Relaxed structures from a DFT study of these cases:
- a Si vacancy near the interface of nitrided SiO2 on 4H-SiC(11-20)
- a Si vacancy with added 4 H near the interface of nitrided SiO2 on 4H-SiC(11-20)

They can include metastable forms and reference structures, such as a clean host or a free molecule. Learned potentials proposed many of the starting structures, and made any amorphous part.

A periodic cell (C68H4N12O60Si106, net moment 2 μB), relaxed in r2SCAN:
250
Lattice="10.6618 0 0 0 10.0772 0 0.2082 1.0451 27.3764" pbc="T T T"
Si 2.638 0.166 0.596
C 2.726 2.125 0.56
Si 0.951 2.874 0.634
Si 8.019 0.395 0.724
Si 9.954 5.38 0.677
Si 6.198 7.81 0.706
C 6.306 9.683 0.7
Si 6.269 2.846 0.778
N 0.879 4.637 0.849
Si 4.59 5.28 0.774
Si 0.941 7.836 0.766
N 1.009 9.599 0.848
N 7.855 2.145 0.906
N 6.215 4.599 0.893
N 4.625 7.031 0.905
N 10.015 7.13 0.893
C 0.045 2.121 2.131
C 8.938 4.661 2.119
C 7.208 7.164 2.144
C 3.622 9.652 2.126
Si 0.079 0.232 2.168
Si 5.379 0.257 2.199
C 5.35 2.139 2.243
Si 3.586 2.738 2.2
Si 8.915 2.77 2.173
C 3.586 4.635 2.217
Si 1.823 5.266 2.2
Si 7.168 5.277 2.192
C 1.878 7.146 2.216
Si 3.648 7.746 2.207
Si 8.984 7.792 2.175
C 8.966 9.693 2.154
Si 2.723 0.211 3.71
Si 8.073 0.24 3.732
C 2.698 2.111 3.727
C 8.068 2.143 3.748
Si 0.922 2.744 3.721
C 0.94 4.637 3.746
Si 9.826 5.275 3.722
C 9.835 7.176 3.743
Si 6.303 7.791 3.727
C 0.942 9.679 3.738
C 6.289 9.683 3.727
Si 6.275 2.759 3.761
C 6.289 4.653 3.755
Si 4.499 5.267 3.76
C 4.522 7.168 3.765
Si 0.962 7.786 3.751
Si 0.064 0.23 5.282
Si 5.396 0.231 5.272
C 0.055 2.124 5.275
C 5.385 2.126 5.288
Si 3.604 2.743 5.276
Si 8.943 2.752 5.287
C 3.61 4.633 5.29
C 8.945 4.641 5.27
Si 1.833 5.264 5.283
Si 7.17 5.273 5.285
C 1.848 7.162 5.284
C 7.182 7.168 5.267
Si 3.626 7.789 5.291
Si 8.957 7.79 5.279
C 3.617 9.678 5.265
C 8.948 9.679 5.275
C 2.722 2.125 6.824
C 8.052 2.125 6.826
Si 0.945 2.747 6.818
Si 6.274 2.748 6.825
C 0.951 4.636 6.823
C 6.281 4.638 6.822
Si 4.505 5.269 6.825
Si 9.838 5.268 6.813
C 4.513 7.166 6.829
C 9.848 7.162 6.812
Si 0.963 7.786 6.82
Si 6.288 7.791 6.803
C 0.95 9.676 6.827
C 6.278 9.678 6.813
Si 2.726 10.308 6.816
Si 8.056 10.308 6.816
C 7.176 7.168 8.327
Si 8.957 7.781 8.343
C 5.386 2.12 8.363
C 10.716 2.121 8.358
Si 8.939 2.743 8.367
Si 3.61 2.752 8.369
C 3.621 4.642 8.365
C 8.947 4.632 8.353
Si 1.844 5.266 8.359
Si 7.174 5.274 8.351
C 1.864 7.162 8.353
Si 3.638 7.793 8.373
C 3.609 9.682 8.366
C 8.941 9.672 8.356
Si 5.391 10.298 8.358
Si 10.716 10.305 8.368
C 2.714 2.143 9.92
C 8.04 2.111 9.906
Si 0.93 2.739 9.907
Si 6.269 2.758 9.893
C 0.956 4.627 9.898
C 6.286 4.647 9.891
Si 4.514 5.28 9.902
Si 9.843 5.254 9.891
C 4.543 7.175 9.931
C 9.869 7.151 9.864
Si 0.969 7.783 9.879
Si 6.328 7.762 9.897
C 0.935 9.674 9.92
C 6.277 9.653 9.903
Si 2.707 10.323 9.909
Si 8.045 10.294 9.898
N 7.336 7.048 11.174
C 10.692 2.097 11.443
C 5.382 2.166 11.434
C 8.94 4.601 11.435
Si 1.854 5.261 11.428
Si 7.197 5.306 11.395
C 1.85 7.168 11.412
Si 8.951 7.737 11.379
Si 3.623 7.829 11.448
C 8.894 9.627 11.441
Si 5.365 10.331 11.41
Si 8.907 2.704 11.464
Si 3.596 2.787 11.467
C 3.654 4.691 11.456
C 3.58 9.716 11.452
Si 10.684 10.272 11.476
Si 9.869 5.226 12.941
C 9.851 7.108 12.914
C 7.985 2.06 13.041
C 2.662 2.159 13.044
Si 0.878 2.69 13.017
Si 6.263 2.812 12.988
C 0.956 4.603 12.972
C 6.339 4.76 13.006
Si 4.557 5.391 13.005
Si 0.97 7.767 12.959
C 6.152 9.621 12.975
Si 7.991 10.186 13.02
Si 2.672 10.349 13.011
C 4.586 7.347 13.055
C 5.817 8.18 13.126
C 0.917 9.648 13.073
N 1.999 7.106 14.23
N 10.546 1.936 14.313
N 5.227 2.206 14.273
N 3.538 4.683 14.289
N 8.943 9.453 14.341
Si 1.912 5.37 14.396
Si 8.879 7.645 14.431
Si 5.289 10.51 14.4
Si 8.975 2.709 14.533
Si 3.647 2.929 14.459
C 9.056 4.603 14.546
Si 7.38 5.502 14.453
Si 3.542 7.883 14.523
C 3.587 9.746 14.523
Si 10.536 10.254 14.555
H 3.05 10.127 15.4
O 6.314 10.14 15.584
O 0.99 5.101 15.732
O 9.745 7.051 15.729
H 8.392 2.228 15.806
O 6.497 5.143 15.772
Si 10.05 5.436 15.914
O 4.142 7.372 15.945
O 3.135 2.588 15.985
O 0.391 9.866 16.078
O 4.187 4.73 17.096
Si 5.765 5.126 17.196
Si 6.389 10.04 17.166
Si 3.359 3.376 17.402
O 9.595 5.006 17.408
Si 4.62 7.642 17.465
O 7.758 9.33 17.581
O 5.119 9.169 17.651
Si 0.515 9.981 17.705
O 6.453 1.44 17.765
O 5.832 6.622 17.797
O 0.417 1.465 18.092
O 1.934 3.607 18.105
O 6.456 4.037 18.165
O 1.938 9.435 18.25
O 4.265 2.556 18.478
O 3.426 7.363 18.513
O 10.068 9.169 18.578
Si 5.874 2.618 18.676
Si 0.976 2.663 19.009
Si 9.902 5.013 18.994
Si 8.511 9.288 19.006
O 0.447 6.053 19.322
Si 2.721 8.544 19.358
O 10.359 3.536 19.472
O 7.883 8.025 19.793
O 8.629 5.49 19.888
O 8.255 10.602 19.928
O 3.896 9.388 20.072
O 6.348 2.396 20.191
O 1.844 2.124 20.26
O 1.763 7.944 20.519
Si 0.658 6.8 20.749
Si 8.429 6.859 20.757
Si 7.209 1.244 20.941
O 9.89 7.4 21.233
O 6.132 10.198 21.427
Si 4.553 9.815 21.48
Si 2.346 1.84 21.755
O 3.749 1.066 21.901
O 1.044 5.727 21.906
O 7.457 6.615 22.015
O 8.065 1.977 22.109
O 1.167 0.975 22.465
O 4.322 8.593 22.514
O 2.611 3.19 22.616
O 9.687 4.13 22.647
O 7.004 4.219 22.943
Si 8.334 3.285 23.036
Si 0.186 5.17 23.168
Si 6.84 5.798 23.285
O 5.304 6.312 23.547
Si 4.948 7.892 23.825
O 10.182 6.384 23.971
O 6.403 8.539 24.039
Si 1.018 10.844 24.062
Si 2.306 3.4 24.193
O 1.202 4.561 24.26
O 10.13 10.713 24.43
O 1.911 9.592 24.517
O 8.593 2.789 24.564
O 7.692 5.994 24.659
O 1.637 2.064 24.812
O 7.556 10.531 25.015
O 3.601 3.739 25.083
Si 9.098 6.668 25.114
O 4.014 8.232 25.117
O 8.888 8.269 25.057
Si 8.896 1.334 25.19
Si 7.43 8.94 25.192
Si 2.855 9.175 25.76
Si 4.046 3.987 26.614
O 9.537 6.121 26.575
O 6.893 8.397 26.61
O 3.398 10.492 26.608
O 9.175 1.314 26.776
O 5.598 3.467 26.826
H 0.413 3.608 26.778
O 4.115 5.615 26.84
O 1.896 8.366 26.787
H 5.974 11.077 27.186

A periodic cell (C68H4N12O60Si106, charge -1, net moment 1 μB), relaxed in r2SCAN:
250
Lattice="10.6618 0 0 0 10.0772 0 0.2082 1.0451 27.3764" pbc="T T T"
Si 2.626 0.175 0.61
C 2.714 2.138 0.57
Si 0.938 2.889 0.648
Si 8.008 0.413 0.733
Si 9.938 5.392 0.691
Si 6.192 7.824 0.731
C 6.294 9.698 0.716
Si 6.256 2.862 0.797
Si 4.578 5.295 0.791
Si 0.925 7.848 0.784
N 7.843 2.162 0.918
N 6.202 4.616 0.909
N 0.865 4.652 0.861
N 4.615 7.048 0.916
N 9.998 7.143 0.909
N 0.995 9.612 0.859
C 0.03 2.136 2.141
C 8.923 4.677 2.133
C 3.608 9.668 2.138
Si 0.065 0.247 2.185
Si 5.366 0.272 2.22
Si 3.571 2.753 2.216
Si 8.9 2.786 2.19
C 3.571 4.651 2.229
Si 1.807 5.281 2.217
Si 7.153 5.293 2.215
C 1.863 7.162 2.231
C 7.194 7.181 2.173
Si 3.636 7.762 2.223
Si 8.969 7.808 2.198
C 8.951 9.71 2.165
C 5.337 2.155 2.256
Si 2.707 0.228 3.727
C 2.682 2.127 3.735
Si 0.906 2.761 3.737
Si 9.81 5.293 3.742
C 6.273 9.701 3.75
Si 8.056 0.257 3.754
C 8.052 2.161 3.761
Si 6.259 2.776 3.779
C 0.923 4.654 3.758
C 6.274 4.671 3.771
Si 4.483 5.283 3.777
C 4.505 7.185 3.778
C 9.817 7.195 3.766
Si 0.945 7.803 3.772
Si 6.286 7.809 3.761
C 0.924 9.697 3.752
Si 0.044 0.249 5.303
Si 5.379 0.248 5.305
C 5.369 2.144 5.299
C 10.699 2.143 5.285
Si 3.587 2.76 5.29
Si 8.926 2.771 5.307
C 3.593 4.65 5.299
C 8.928 4.662 5.285
Si 1.815 5.282 5.301
Si 7.152 5.294 5.309
C 1.827 7.181 5.302
C 7.161 7.189 5.305
Si 3.608 7.806 5.308
Si 8.935 7.811 5.312
C 3.598 9.695 5.275
C 8.927 9.7 5.298
C 2.703 2.142 6.826
C 8.035 2.148 6.84
Si 0.927 2.765 6.834
Si 6.259 2.77 6.84
C 0.931 4.655 6.833
C 6.265 4.663 6.838
Si 4.487 5.287 6.84
Si 9.819 5.292 6.836
C 4.49 7.182 6.84
C 9.819 7.187 6.845
Si 0.934 7.808 6.843
C 0.925 9.696 6.842
Si 2.705 10.325 6.83
Si 6.266 7.812 6.858
C 6.255 9.697 6.85
Si 8.032 10.33 6.853
C 5.37 2.143 8.358
C 10.699 2.142 8.368
Si 3.595 2.764 8.378
Si 8.924 2.766 8.389
C 3.599 4.655 8.366
C 8.931 4.658 8.367
Si 1.822 5.286 8.374
Si 7.16 5.301 8.378
C 1.821 7.181 8.367
C 7.159 7.195 8.403
Si 3.599 7.81 8.379
Si 8.931 7.815 8.394
C 3.587 9.696 8.364
C 8.908 9.701 8.393
Si 5.368 10.328 8.415
Si 10.683 10.324 8.394
C 2.697 2.139 9.908
C 8.038 2.146 9.925
Si 0.926 2.758 9.916
Si 6.258 2.778 9.888
C 0.934 4.651 9.903
C 6.277 4.665 9.891
Si 4.5 5.289 9.9
Si 9.821 5.287 9.913
C 4.508 7.182 9.893
C 9.811 7.182 9.927
Si 0.942 7.806 9.916
C 0.895 9.688 9.928
Si 2.673 10.316 9.905
Si 6.265 7.824 9.965
C 6.246 9.706 9.98
Si 8.022 10.327 9.969
C 5.365 2.208 11.384
Si 3.592 2.779 11.446
C 8.943 4.645 11.444
C 3.617 4.669 11.427
Si 1.842 5.276 11.435
Si 7.163 5.263 11.44
C 1.878 7.178 11.416
Si 3.683 7.809 11.448
C 3.527 9.686 11.404
C 10.716 2.125 11.453
Si 8.94 2.748 11.477
Si 8.937 7.814 11.488
C 8.886 9.697 11.517
Si 10.687 10.305 11.516
Si 5.267 10.391 11.52
C 7.111 7.18 11.551
Si 6.285 2.771 12.947
C 6.385 7.426 12.89
C 2.696 2.126 13.027
C 8.061 2.157 13.029
Si 0.92 2.711 13.024
C 0.956 4.62 12.98
C 6.289 4.626 12.984
Si 4.529 5.266 12.978
Si 9.866 5.282 12.961
C 4.826 7.161 12.97
C 9.924 7.17 12.981
Si 1.05 7.792 12.983
Si 2.736 10.312 12.997
C 0.973 9.672 13.096
Si 8.002 10.31 13.175
Si 5.608 10.359 13.947
N 7.244 7.102 14.061
N 5.316 2.102 14.207
N 2.184 7.085 14.154
N 10.605 2 14.342
N 3.547 4.588 14.297
C 3.83 9.643 14.335
Si 3.734 2.812 14.43
Si 1.947 5.371 14.392
Si 7.235 5.356 14.412
Si 3.779 7.813 14.41
Si 8.873 7.831 14.385
N 9.069 9.572 14.42
Si 9.014 2.764 14.524
C 9.005 4.661 14.533
Si 10.643 10.316 14.581
H 3.532 10.032 15.317
O 6.297 9.919 15.412
O 0.919 5.266 15.693
O 9.469 7.09 15.739
H 8.429 2.266 15.79
O 6.469 4.968 15.783
Si 9.958 5.516 15.884
O 4.268 7.306 15.88
O 3.194 2.483 15.956
O 0.535 9.897 16.091
Si 6.396 9.983 16.982
O 4.162 4.659 17.114
Si 5.743 5.04 17.202
Si 3.359 3.279 17.365
O 9.569 5.045 17.391
Si 4.675 7.596 17.407
O 7.781 9.347 17.503
O 6.41 1.41 17.555
O 5.178 9.114 17.614
Si 0.556 9.961 17.714
O 5.843 6.537 17.795
O 1.918 3.526 18.035
O 0.362 1.42 18.159
O 6.428 3.962 18.188
O 1.975 9.468 18.316
O 3.434 7.345 18.422
O 4.241 2.455 18.458
O 10.087 9.098 18.514
Si 5.858 2.502 18.582
Si 8.524 9.251 18.919
Si 0.961 2.647 18.996
Si 9.897 5.018 18.965
O 0.451 6.049 19.296
Si 2.777 8.5 19.333
O 10.357 3.544 19.441
O 7.893 7.99 19.719
O 8.641 5.474 19.897
O 8.292 10.537 19.898
O 6.332 2.237 20.091
O 3.989 9.277 20.066
O 1.834 2.165 20.271
O 1.817 7.895 20.498
Si 0.669 6.793 20.719
Si 8.44 6.864 20.726
Si 7.233 1.171 20.896
O 9.904 7.411 21.201
Si 4.592 9.774 21.469
O 6.178 10.137 21.461
Si 2.373 1.83 21.738
O 3.768 1.036 21.82
O 1.036 5.718 21.885
O 8.061 1.976 22.045
O 7.472 6.64 22
O 1.199 0.97 22.472
O 2.674 3.157 22.627
O 9.689 4.116 22.625
O 4.317 8.602 22.552
O 7.011 4.227 22.899
Si 8.327 3.273 22.988
Si 0.184 5.156 23.145
Si 6.853 5.805 23.259
O 5.315 6.31 23.538
Si 4.945 7.883 23.848
O 10.188 6.363 23.97
O 6.399 8.523 24.078
Si 1.033 10.845 24.067
Si 2.325 3.392 24.189
O 1.208 4.54 24.225
O 10.143 10.726 24.438
O 8.571 2.774 24.52
O 1.913 9.586 24.53
O 7.7 5.981 24.641
O 1.657 2.061 24.82
O 7.566 10.518 25.014
O 3.601 3.756 25.095
Si 9.103 6.654 25.111
O 4.006 8.217 25.142
O 8.893 8.255 25.056
Si 8.893 1.34 25.183
Si 7.439 8.931 25.215
Si 2.85 9.171 25.78
Si 4.036 4.002 26.63
O 9.533 6.124 26.581
O 6.917 8.406 26.644
O 3.388 10.493 26.623
O 9.155 1.345 26.773
O 5.589 3.484 26.84
H 0.406 3.625 26.786
O 1.88 8.373 26.803
O 4.105 5.63 26.854
H 5.957 11.088 27.205

A periodic cell (C68H4N12O60Si106, charge +2), relaxed in HSE06:
250
Lattice="10.6618 0 0 0 10.0772 0 0.2082 1.0451 27.3764" pbc="T T T"
Si 2.637 0.161 0.612
C 2.727 2.119 0.585
Si 8.02 0.39 0.735
Si 0.956 2.868 0.651
Si 9.958 5.375 0.683
Si 6.202 7.803 0.723
C 6.309 9.675 0.723
Si 6.267 2.838 0.796
Si 4.596 5.269 0.795
Si 0.945 7.832 0.781
N 7.85 2.135 0.936
N 0.878 4.628 0.873
N 6.215 4.587 0.92
N 4.637 7.018 0.939
N 10.024 7.121 0.923
N 1.013 9.591 0.879
C 8.941 4.652 2.134
C 3.625 9.642 2.146
Si 0.081 0.224 2.182
Si 5.381 0.247 2.212
C 0.045 2.112 2.151
Si 3.586 2.728 2.211
Si 8.916 2.762 2.183
C 3.587 4.624 2.239
Si 1.825 5.257 2.21
Si 7.172 5.268 2.204
C 1.885 7.137 2.235
C 7.215 7.155 2.168
Si 3.655 7.736 2.22
Si 8.99 7.783 2.187
C 8.969 9.684 2.17
C 5.349 2.128 2.265
Si 2.726 0.2 3.715
Si 8.076 0.231 3.734
C 2.698 2.099 3.744
Si 0.924 2.734 3.725
Si 9.83 5.265 3.721
Si 6.308 7.78 3.734
C 6.295 9.671 3.746
C 8.069 2.132 3.763
Si 6.278 2.748 3.766
C 0.941 4.627 3.761
C 6.291 4.641 3.77
Si 4.502 5.256 3.765
C 4.529 7.156 3.786
C 9.842 7.165 3.76
Si 0.967 7.776 3.756
C 0.946 9.668 3.757
Si 0.068 0.221 5.284
Si 5.399 0.219 5.273
C 0.056 2.114 5.288
C 5.386 2.111 5.3
Si 3.606 2.73 5.275
Si 8.947 2.741 5.285
C 3.612 4.621 5.303
C 8.948 4.631 5.278
Si 1.837 5.254 5.282
Si 7.175 5.26 5.283
C 1.856 7.15 5.299
C 7.19 7.155 5.289
Si 3.63 7.778 5.294
Si 8.963 7.782 5.279
C 3.622 9.666 5.282
C 8.953 9.668 5.287
C 2.723 2.113 6.834
C 8.052 2.114 6.832
Si 0.948 2.737 6.812
Si 6.277 2.733 6.816
C 0.953 4.626 6.831
C 6.28 4.623 6.826
Si 4.505 5.254 6.821
Si 9.845 5.257 6.8
C 4.52 7.152 6.849
C 9.858 7.151 6.821
Si 0.97 7.779 6.815
Si 6.289 7.78 6.801
C 0.956 9.665 6.84
C 6.285 9.663 6.831
Si 2.729 10.298 6.814
Si 8.062 10.3 6.808
Si 7.181 5.242 8.328
C 7.204 7.136 8.35
Si 8.975 7.781 8.324
Si 5.388 10.287 8.349
C 5.384 2.105 8.365
C 10.719 2.113 8.364
Si 3.606 2.738 8.364
Si 8.945 2.731 8.35
C 3.617 4.629 8.371
C 8.95 4.62 8.351
Si 1.842 5.255 8.351
C 1.865 7.152 8.366
Si 3.635 7.784 8.366
C 3.614 9.669 8.381
C 8.95 9.664 8.36
Si 0.064 10.3 8.363
Si 6.309 7.763 9.829
C 2.712 2.13 9.927
C 8.041 2.107 9.9
Si 0.931 2.736 9.896
Si 6.267 2.716 9.883
C 0.951 4.627 9.9
C 6.274 4.628 9.873
Si 9.845 5.242 9.867
Si 4.498 5.258 9.892
C 9.865 7.139 9.864
C 4.553 7.155 9.949
Si 0.994 7.787 9.884
C 6.294 9.634 9.921
C 0.942 9.672 9.933
Si 2.719 10.312 9.909
Si 8.057 10.296 9.877
C 5.38 2.095 11.426
C 10.685 2.114 11.44
Si 8.902 2.712 11.443
C 8.93 4.633 11.422
Si 7.169 5.231 11.364
Si 1.837 5.261 11.425
C 1.883 7.172 11.428
Si 9.024 7.78 11.358
C 8.895 9.647 11.434
Si 5.377 10.249 11.441
Si 3.588 2.757 11.467
C 3.633 4.677 11.451
Si 3.678 7.824 11.478
C 3.592 9.695 11.47
Si 10.708 10.292 11.476
Si 6.235 2.753 12.945
C 6.259 4.679 12.944
Si 9.83 5.273 12.939
C 9.84 7.165 12.927
C 7.976 2.086 13.014
C 2.648 2.158 13.045
Si 0.867 2.724 13.007
C 0.917 4.631 12.968
Si 4.502 5.336 13.006
Si 1.003 7.806 12.955
C 6.248 9.476 13.017
Si 8.024 10.249 13.006
Si 2.684 10.353 13.012
C 4.746 7.289 13.088
C 0.927 9.685 13.084
C 6.109 7.964 13.344
N 7.123 7.308 13.977
N 5.218 2.144 14.23
N 2.066 7.117 14.18
N 10.532 2.029 14.313
N 3.49 4.657 14.293
Si 8.854 7.895 14.339
N 8.99 9.611 14.328
Si 1.866 5.393 14.395
Si 7.164 5.422 14.368
Si 5.311 10.463 14.413
Si 8.938 2.768 14.513
Si 3.632 2.897 14.468
C 8.921 4.704 14.495
Si 3.593 7.872 14.528
C 3.612 9.725 14.503
Si 10.583 10.357 14.58
H 3.098 10.083 15.404
O 6.335 10.112 15.586
O 6.381 5.159 15.729
O 0.826 5.286 15.665
O 9.376 7.123 15.67
H 8.356 2.301 15.785
Si 9.878 5.549 15.89
O 4.166 7.365 15.938
O 3.161 2.564 15.993
O 0.414 9.916 16.078
O 4.139 4.733 17.088
Si 5.708 5.128 17.201
Si 6.372 10.046 17.186
Si 3.337 3.369 17.422
O 9.492 5.129 17.384
Si 4.603 7.646 17.48
O 5.093 9.174 17.622
O 7.735 9.353 17.608
O 6.394 1.463 17.722
Si 0.513 10.003 17.732
O 5.811 6.618 17.791
O 0.403 1.48 18.098
O 1.893 3.606 18.06
O 6.436 4.033 18.113
O 1.926 9.44 18.265
O 4.245 2.582 18.503
O 3.384 7.36 18.478
O 10.044 9.185 18.551
Si 5.857 2.629 18.676
Si 0.926 2.702 19.005
Si 9.837 5.066 18.977
Si 8.501 9.313 19.032
O 0.403 6.069 19.313
O 10.28 3.568 19.37
Si 2.703 8.529 19.37
O 7.869 8.056 19.809
O 8.577 5.528 19.88
O 8.253 10.633 19.933
O 3.912 9.326 20.066
O 6.363 2.419 20.169
O 1.769 2.217 20.281
O 1.743 7.925 20.512
Si 0.627 6.793 20.755
Si 8.401 6.884 20.777
Si 7.201 1.268 20.951
O 9.869 7.409 21.233
O 6.114 10.227 21.402
Si 4.542 9.825 21.468
O 3.718 1.083 21.799
Si 2.323 1.872 21.752
O 1.007 5.713 21.896
O 7.435 6.634 22.028
O 8.038 2.002 22.119
O 1.167 0.992 22.472
O 4.318 8.64 22.537
O 2.637 3.193 22.632
O 9.669 4.131 22.673
O 6.988 4.242 22.96
Si 8.309 3.301 23.061
Si 10.833 5.168 23.181
Si 6.823 5.819 23.303
O 5.291 6.34 23.554
Si 4.938 7.917 23.838
O 10.178 6.383 23.987
O 6.394 8.55 24.066
Si 1.008 10.863 24.069
Si 2.31 3.409 24.201
O 1.207 4.567 24.254
O 10.12 10.741 24.435
O 1.886 9.608 24.539
O 8.558 2.792 24.582
O 7.685 6.012 24.669
O 1.635 2.078 24.815
O 3.594 3.743 25.108
Si 9.094 6.674 25.125
O 3.998 8.251 25.125
O 8.886 8.272 25.078
O 7.551 10.529 25.052
Si 8.884 1.342 25.203
Si 7.428 8.94 25.213
Si 2.838 9.186 25.767
Si 4.046 3.983 26.631
O 9.537 6.127 26.589
O 6.899 8.394 26.636
O 3.387 10.491 26.63
O 9.172 1.326 26.791
H 0.417 3.602 26.798
O 1.896 8.371 26.806
O 5.593 3.459 26.854
O 4.117 5.607 26.872
H 5.977 11.066 27.209
